Relaxed structures from a DFT study of interstitial H at the 30° Shockley partial in Si (Fd-3m)

They can include metastable forms and reference structures, such as a clean host or a free molecule. Learned potentials proposed many of the starting structures, and made any amorphous part.

The defect in the perfect supercell (HSi576, charge -1), relaxed in r2SCAN:
577
Lattice="20.0042 -18.8602 0 20.0042 18.8602 0 0 0 15.3993" pbc="T T T"
Si 20.005 -16.503 -0.002
Si 22.223 -13.359 0.001
Si 13.337 -7.072 -0.001
Si 20.006 -7.073 -0.002
Si 8.891 -6.286 -0.001
Si 15.56 -6.286 -0.001
Si 8.892 -3.929 -0.001
Si 15.559 -3.929 0
Si 22.228 -3.93 -0.001
Si 28.893 -3.926 0.001
Si 4.446 -3.143 -0.002
Si 11.114 -3.142 -0.001
Si 17.782 -3.143 -0.001
Si 17.78 -0.785 0
Si 24.45 -0.787 -0.001
Si 31.118 -0.787 -0.001
Si 37.786 -0.787 -0.002
Si 0 -0.001 -0.002
Si 13.34 -0.006 0.007
Si 20.004 0 0
Si 26.672 0 -0.001
Si 13.337 2.348 0.01
Si 20.003 2.358 0
Si 26.672 2.358 -0.001
Si 33.341 2.357 -0.001
Si 8.893 3.145 -0.001
Si 15.558 3.144 0.003
Si 22.226 3.143 0
Si 28.895 3.143 -0.001
Si 15.568 5.503 0.01
Si 22.226 5.501 0
Si 28.895 5.501 -0.002
Si 17.788 6.285 0.007
Si 24.449 6.287 -0.001
Si 24.45 8.644 -0.001
Si 13.335 9.428 -0.001
Si 20.003 9.429 -0.001
Si 26.672 9.43 -0.001
Si 20.004 11.787 -0.001
Si 26.673 11.788 -0.001
Si 22.227 12.573 -0.001
Si 22.228 14.931 -0.002
Si 17.781 15.716 -0.002
Si 18.893 -15.717 1.923
Si 18.891 -13.36 1.924
Si 25.564 -13.357 1.92
Si 14.447 -12.574 1.923
Si 21.112 -12.574 1.924
Si 14.448 -10.216 1.923
Si 21.118 -10.217 1.923
Si 27.79 -10.22 1.914
Si 10.003 -9.43 1.923
Si 16.671 -9.43 1.923
Si 23.341 -9.432 1.921
Si 10.003 -7.072 1.924
Si 16.671 -7.073 1.924
Si 23.34 -7.074 1.923
Si 30.005 -7.076 1.92
Si 12.226 -6.286 1.924
Si 18.894 -6.287 1.923
Si 25.564 -6.289 1.921
Si 32.228 -6.29 1.921
Si 5.558 -3.929 1.923
Si 12.226 -3.929 1.924
Si 18.893 -3.929 1.924
Si 25.562 -3.931 1.923
Si 32.228 -3.932 1.923
Si 7.781 -3.142 1.924
Si 14.45 -3.146 1.927
Si 21.116 -3.143 1.924
Si 27.783 -3.14 1.924
Si 34.451 -3.145 1.923
Si 1.113 -0.786 1.923
Si 7.782 -0.784 1.923
Si 14.449 -0.79 1.931
Si 21.115 -0.786 1.924
Si 27.782 -0.784 1.925
Si 34.452 -0.787 1.923
Si 3.335 0.001 1.923
Si 10.005 0.002 1.924
Si 16.671 0 1.927
Si 23.338 0 1.924
Si 30.006 0 1.923
Si 36.674 -0.001 1.923
Si 3.337 2.358 1.923
Si 10.005 2.359 1.923
Si 16.669 2.358 1.927
Si 23.337 2.358 1.925
Si 30.006 2.357 1.923
Si 36.675 2.357 1.923
Si 5.56 3.145 1.921
Si 12.227 3.148 1.931
Si 18.892 3.143 1.927
Si 25.56 3.144 1.924
Si 32.229 3.143 1.923
Si 12.217 5.506 1.934
Si 18.897 5.501 1.931
Si 25.561 5.502 1.924
Si 32.229 5.501 1.923
Si 7.787 6.28 1.912
Si 14.444 6.283 1.931
Si 21.118 6.286 1.928
Si 27.784 6.287 1.923
Si 14.447 8.641 1.922
Si 21.116 8.644 1.924
Si 27.784 8.644 1.923
Si 10.011 9.425 1.912
Si 16.669 9.427 1.924
Si 23.338 9.43 1.924
Si 16.669 11.785 1.923
Si 23.339 11.788 1.924
Si 18.892 12.572 1.924
Si 25.561 12.574 1.924
Si 18.893 14.93 1.923
Si 21.116 15.717 1.923
Si 20.005 -16.503 3.848
Si 22.228 -15.717 3.848
Si 15.557 -13.36 3.848
Si 22.228 -13.359 3.847
Si 17.778 -12.574 3.848
Si 24.453 -12.575 3.847
Si 11.114 -10.216 3.848
Si 17.782 -10.217 3.848
Si 24.454 -10.217 3.846
Si 13.337 -9.43 3.848
Si 20.006 -9.431 3.847
Si 26.679 -9.435 3.841
Si 13.337 -7.073 3.848
Si 20.005 -7.073 3.848
Si 26.674 -7.076 3.846
Si 8.892 -6.286 3.849
Si 15.56 -6.288 3.85
Si 22.228 -6.287 3.847
Si 28.897 -6.289 3.847
Si 8.892 -3.928 3.849
Si 22.227 -3.93 3.848
Si 28.895 -3.931 3.847
Si 35.563 -3.932 3.848
Si 4.446 -3.142 3.848
Si 11.115 -3.142 3.849
Si 17.782 -3.143 3.85
Si 24.45 -3.144 3.848
Si 31.117 -3.145 3.848
Si 4.447 -0.785 3.848
Si 11.115 -0.785 3.85
Si 24.449 -0.786 3.849
Si 31.117 -0.787 3.848
Si 37.786 -0.787 3.848
Si 0 0 3.848
Si 6.67 0.002 3.848
Si 26.671 0.003 3.848
Si 33.34 -0.001 3.848
Si 6.671 2.36 3.847
Si 26.671 2.36 3.849
Si 33.34 2.357 3.848
Si 8.895 3.145 3.848
Si 28.895 3.144 3.848
Si 35.562 3.143 3.848
Si 8.894 5.504 3.843
Si 28.895 5.501 3.848
Si 24.451 6.287 3.85
Si 31.118 6.287 3.848
Si 11.112 8.64 3.843
Si 17.781 8.643 3.85
Si 24.451 8.645 3.848
Si 13.336 9.426 3.848
Si 20.004 9.429 3.849
Si 26.673 9.431 3.848
Si 13.334 11.784 3.847
Si 20.004 11.787 3.849
Si 26.673 11.788 3.849
Si 15.557 12.571 3.848
Si 22.226 12.573 3.849
Si 22.228 14.931 3.848
Si 17.781 15.715 3.848
Si 15.56 -3.931 3.852
Si 17.781 -0.785 3.852
Si 13.338 0.002 3.854
Si 20.004 0 3.85
Si 13.334 2.36 3.856
Si 20.003 2.358 3.852
Si 15.557 3.145 3.853
Si 22.226 3.143 3.85
Si 15.556 5.503 3.856
Si 22.229 5.501 3.852
Si 11.12 6.282 3.866
Si 17.78 6.285 3.854
Si 18.893 -15.717 5.772
Si 18.89 -13.36 5.771
Si 25.564 -13.358 5.773
Si 14.446 -12.574 5.773
Si 21.112 -12.574 5.77
Si 14.448 -10.216 5.773
Si 21.118 -10.216 5.772
Si 27.787 -10.218 5.77
Si 10.003 -9.43 5.773
Si 16.671 -9.431 5.773
Si 23.342 -9.431 5.771
Si 10.003 -7.072 5.773
Si 16.672 -7.075 5.774
Si 23.34 -7.074 5.772
Si 30.006 -7.076 5.773
Si 12.226 -6.287 5.773
Si 18.894 -6.287 5.774
Si 25.563 -6.289 5.771
Si 32.229 -6.29 5.774
Si 5.558 -3.928 5.773
Si 12.227 -3.93 5.774
Si 18.893 -3.93 5.774
Si 25.561 -3.931 5.772
Si 32.228 -3.932 5.773
Si 7.781 -3.141 5.774
Si 14.449 -3.142 5.775
Si 21.116 -3.144 5.774
Si 27.783 -3.14 5.77
Si 34.451 -3.145 5.773
Si 1.113 -0.786 5.773
Si 7.782 -0.784 5.774
Si 14.446 -0.785 5.779
Si 21.116 -0.786 5.775
Si 27.782 -0.784 5.772
Si 34.451 -0.787 5.773
Si 3.335 0.001 5.773
Si 10.005 0.003 5.774
Si 16.669 0.003 5.777
Si 23.338 0 5.774
Si 30.006 0 5.773
Si 36.674 -0.001 5.773
Si 3.336 2.359 5.773
Si 10.004 2.361 5.775
Si 16.665 2.361 5.78
Si 23.338 2.358 5.774
Si 30.006 2.357 5.773
Si 36.674 2.357 5.773
Si 5.559 3.144 5.774
Si 12.227 3.149 5.784
Si 18.89 3.144 5.777
Si 25.56 3.145 5.774
Si 32.228 3.143 5.773
Si 12.215 5.508 5.803
Si 18.891 5.502 5.779
Si 25.562 5.502 5.774
Si 32.228 5.501 5.773
Si 7.786 6.284 5.77
Si 14.443 6.283 5.784
Si 21.115 6.286 5.775
Si 27.785 6.287 5.774
Si 14.445 8.642 5.775
Si 21.117 8.644 5.773
Si 27.785 8.644 5.773
Si 10.007 9.425 5.769
Si 16.668 9.427 5.774
Si 23.339 9.43 5.773
Si 16.669 11.785 5.774
Si 23.339 11.788 5.773
Si 18.891 12.572 5.774
Si 25.561 12.574 5.773
Si 18.893 14.93 5.773
Si 21.116 15.717 5.773
Si 20.005 -16.503 7.697
Si 22.227 -15.717 7.697
Si 15.558 -13.36 7.698
Si 22.221 -13.359 7.694
Si 17.781 -12.574 7.697
Si 24.442 -12.575 7.694
Si 11.114 -10.216 7.698
Si 17.783 -10.217 7.698
Si 24.453 -10.217 7.696
Si 13.337 -9.43 7.698
Si 20.006 -9.431 7.697
Si 26.678 -9.434 7.699
Si 13.337 -7.073 7.699
Si 20.006 -7.073 7.698
Si 26.674 -7.075 7.696
Si 8.891 -6.286 7.698
Si 15.56 -6.288 7.698
Si 22.229 -6.288 7.698
Si 28.893 -6.279 7.694
Si 8.892 -3.928 7.698
Si 15.56 -3.931 7.699
Si 22.228 -3.93 7.698
Si 28.893 -3.924 7.694
Si 35.563 -3.931 7.698
Si 4.446 -3.143 7.698
Si 11.116 -3.143 7.697
Si 17.782 -3.143 7.699
Si 24.451 -3.144 7.697
Si 31.118 -3.143 7.697
Si 4.447 -0.785 7.698
Si 11.116 -0.787 7.698
Si 17.781 -0.785 7.7
Si 24.45 -0.786 7.698
Si 31.118 -0.786 7.698
Si 37.786 -0.787 7.698
Si 0 -0.001 7.698
Si 6.67 0.002 7.699
Si 13.336 0.008 7.702
Si 20.004 0 7.699
Si 26.672 0.001 7.698
Si 33.34 0 7.698
Si 6.671 2.36 7.699
Si 13.325 2.368 7.719
Si 20.003 2.358 7.7
Si 26.672 2.358 7.698
Si 33.34 2.357 7.698
Si 8.894 3.146 7.701
Si 15.551 3.149 7.704
Si 22.226 3.143 7.699
Si 28.895 3.143 7.698
Si 35.563 3.143 7.698
Si 8.901 5.504 7.692
Si 15.545 5.508 7.719
Si 22.228 5.501 7.699
Si 28.895 5.501 7.699
Si 17.773 6.284 7.702
Si 24.45 6.287 7.699
Si 31.118 6.287 7.699
Si 11.114 8.633 7.692
Si 17.784 8.642 7.698
Si 24.45 8.645 7.699
Si 13.335 9.426 7.701
Si 20.005 9.429 7.697
Si 26.673 9.43 7.698
Si 13.335 11.784 7.699
Si 20.004 11.787 7.698
Si 26.673 11.788 7.698
Si 15.557 12.571 7.699
Si 22.226 12.573 7.698
Si 22.228 14.931 7.698
Si 17.781 15.716 7.698
Si 11.13 6.275 7.75
Si 18.893 -15.717 9.623
Si 18.892 -13.359 9.622
Si 25.55 -13.357 9.617
Si 14.447 -12.574 9.623
Si 21.114 -12.574 9.622
Si 14.449 -10.216 9.623
Si 21.117 -10.217 9.622
Si 27.79 -10.221 9.623
Si 10.003 -9.43 9.623
Si 16.672 -9.431 9.623
Si 23.341 -9.433 9.622
Si 30.011 -9.414 9.601
Si 10.003 -7.072 9.623
Si 16.672 -7.073 9.623
Si 23.341 -7.074 9.623
Si 30.001 -7.063 9.617
Si 12.226 -6.286 9.623
Si 18.894 -6.287 9.623
Si 25.564 -6.288 9.622
Si 32.228 -6.287 9.624
Si 5.558 -3.929 9.623
Si 12.226 -3.929 9.623
Si 18.893 -3.929 9.624
Si 25.562 -3.93 9.622
Si 32.229 -3.93 9.622
Si 7.78 -3.141 9.623
Si 14.449 -3.144 9.623
Si 21.116 -3.144 9.624
Si 27.784 -3.142 9.622
Si 34.452 -3.143 9.623
Si 1.112 -0.786 9.623
Si 7.782 -0.784 9.624
Si 14.447 -0.788 9.623
Si 21.115 -0.786 9.624
Si 27.783 -0.785 9.623
Si 34.452 -0.786 9.623
Si 3.334 0 9.623
Si 10.006 0.001 9.62
Si 16.669 0.002 9.624
Si 23.338 0 9.623
Si 30.006 0 9.623
Si 36.675 0 9.623
Si 3.335 2.358 9.622
Si 10.014 2.356 9.62
Si 16.667 2.36 9.626
Si 23.337 2.357 9.624
Si 30.006 2.357 9.623
Si 36.675 2.357 9.623
Si 5.557 3.144 9.624
Si 18.891 3.144 9.624
Si 25.56 3.144 9.624
Si 32.229 3.143 9.623
Si 12.221 3.19 9.634
Si 18.894 5.502 9.623
Si 25.561 5.501 9.624
Si 32.229 5.501 9.623
Si 7.766 6.277 9.602
Si 14.401 6.275 9.634
Si 21.116 6.286 9.623
Si 27.784 6.287 9.623
Si 14.452 8.633 9.62
Si 21.116 8.644 9.623
Si 27.784 8.644 9.623
Si 16.67 9.426 9.62
Si 23.338 9.43 9.623
Si 16.669 11.785 9.624
Si 23.338 11.787 9.623
Si 18.891 12.572 9.623
Si 25.561 12.574 9.623
Si 18.893 14.93 9.623
Si 21.115 15.716 9.623
Si 12.152 5.552 9.757
Si 20.007 -16.502 11.548
Si 22.229 -15.716 11.548
Si 15.559 -13.36 11.548
Si 22.228 -13.358 11.546
Si 17.782 -12.574 11.548
Si 11.114 -10.216 11.548
Si 17.783 -10.216 11.548
Si 24.453 -10.219 11.546
Si 13.337 -9.43 11.548
Si 20.006 -9.431 11.547
Si 26.675 -9.432 11.548
Si 13.337 -7.073 11.548
Si 20.006 -7.073 11.548
Si 26.676 -7.074 11.546
Si 8.891 -6.286 11.548
Si 15.56 -6.287 11.549
Si 22.229 -6.288 11.548
Si 8.892 -3.928 11.548
Si 15.559 -3.929 11.549
Si 22.228 -3.93 11.548
Si 28.894 -3.931 11.546
Si 35.567 -3.924 11.548
Si 4.443 -3.147 11.548
Si 11.114 -3.141 11.548
Si 17.782 -3.143 11.549
Si 24.451 -3.144 11.548
Si 31.117 -3.144 11.548
Si 4.442 -0.792 11.548
Si 11.115 -0.784 11.548
Si 17.78 -0.785 11.549
Si 24.45 -0.787 11.548
Si 31.118 -0.787 11.548
Si 37.788 -0.784 11.548
Si 0.002 0.001 11.548
Si 6.662 -0.006 11.549
Si 13.338 0.001 11.546
Si 20.004 0 11.549
Si 26.672 0 11.548
Si 33.34 0 11.548
Si 13.333 2.356 11.539
Si 20.002 2.358 11.549
Si 26.672 2.358 11.548
Si 33.341 2.357 11.548
Si 8.881 3.122 11.534
Si 15.555 3.146 11.55
Si 22.226 3.143 11.549
Si 28.895 3.143 11.548
Si 35.563 3.143 11.548
Si 8.834 5.464 11.522
Si 15.559 5.504 11.539
Si 22.226 5.501 11.549
Si 28.895 5.501 11.548
Si 17.78 6.284 11.546
Si 24.449 6.287 11.549
Si 31.118 6.287 11.548
Si 17.78 8.642 11.547
Si 24.45 8.644 11.548
Si 11.129 8.71 11.521
Si 13.353 9.446 11.534
Si 20.002 9.428 11.548
Si 26.672 9.43 11.548
Si 20.003 11.785 11.548
Si 26.673 11.788 11.548
Si 15.562 12.581 11.549
Si 22.225 12.571 11.548
Si 22.225 14.928 11.548
Si 17.784 15.72 11.548
Si 24.45 -12.577 11.552
Si 28.898 -6.286 11.552
Si 6.662 2.347 11.55
Si 13.343 11.797 11.55
Si 10.96 6.395 11.816
H 10.157 6.964 13.194
Si 18.894 -15.717 13.473
Si 18.894 -13.359 13.472
Si 25.563 -13.354 13.48
Si 14.447 -12.574 13.473
Si 21.116 -12.574 13.472
Si 14.449 -10.216 13.473
Si 21.119 -10.216 13.472
Si 27.794 -10.223 13.462
Si 10.003 -9.43 13.473
Si 16.672 -9.431 13.473
Si 23.342 -9.433 13.471
Si 10.003 -7.072 13.473
Si 16.671 -7.073 13.473
Si 23.341 -7.075 13.472
Si 30.002 -7.077 13.48
Si 12.226 -6.286 13.473
Si 18.894 -6.287 13.473
Si 25.565 -6.289 13.472
Si 32.224 -6.286 13.473
Si 5.558 -3.929 13.473
Si 12.226 -3.928 13.473
Si 18.893 -3.929 13.473
Si 25.562 -3.931 13.473
Si 32.23 -3.931 13.473
Si 7.78 -3.142 13.473
Si 14.448 -3.142 13.474
Si 21.116 -3.144 13.473
Si 27.784 -3.143 13.472
Si 34.452 -3.142 13.473
Si 1.111 -0.787 13.473
Si 7.781 -0.785 13.473
Si 14.446 -0.784 13.474
Si 21.115 -0.786 13.474
Si 27.783 -0.786 13.473
Si 34.453 -0.786 13.473
Si 3.333 -0.001 13.473
Si 10.004 0.006 13.472
Si 16.669 0.002 13.475
Si 23.338 0 13.473
Si 30.006 -0.001 13.473
Si 36.675 0.001 13.473
Si 3.336 2.356 13.473
Si 10.005 2.364 13.469
Si 16.667 2.36 13.474
Si 23.337 2.358 13.474
Si 30.006 2.357 13.473
Si 36.676 2.358 13.473
Si 5.555 3.148 13.473
Si 12.242 3.123 13.477
Si 18.89 3.144 13.475
Si 25.56 3.144 13.473
Si 32.229 3.143 13.473
Si 12.275 5.465 13.514
Si 18.89 5.502 13.474
Si 25.561 5.501 13.473
Si 32.229 5.501 13.473
Si 7.789 6.282 13.46
Si 14.472 6.277 13.477
Si 21.114 6.286 13.474
Si 27.783 6.287 13.473
Si 14.443 8.639 13.469
Si 21.115 8.644 13.473
Si 27.784 8.644 13.473
Si 10.01 9.422 13.46
Si 16.665 9.426 13.472
Si 23.338 9.43 13.473
Si 16.669 11.785 13.473
Si 23.338 11.787 13.473
Si 18.891 12.572 13.473
Si 25.561 12.574 13.473
Si 18.893 14.929 13.473
Si 21.115 15.716 13.473
Si 22.227 -15.717 15.397
Si 15.559 -13.36 15.398
Si 17.782 -12.574 15.397
Si 24.443 -12.577 15.398
Si 11.114 -10.216 15.398
Si 17.783 -10.216 15.398
Si 24.454 -10.219 15.396
Si 13.337 -9.43 15.398
Si 20.006 -9.431 15.397
Si 26.678 -9.434 15.385
Si 26.676 -7.076 15.396
Si 22.229 -6.288 15.397
Si 28.896 -6.28 15.397
Si 35.563 -3.931 15.397
Si 24.451 -3.144 15.397
Si 31.118 -3.144 15.397
Si 4.447 -0.786 15.397
Si 11.114 -0.785 15.398
Si 6.669 0.002 15.397
Si 33.34 0 15.398
Si 6.671 2.359 15.395
Si 35.563 3.143 15.398
Si 8.899 5.5 15.385
Si 11.122 6.28 15.391
Si 31.117 6.287 15.398
Si 11.117 8.636 15.384
Si 17.781 8.643 15.397
Si 13.335 11.785 15.395
Si 15.557 12.572 15.397
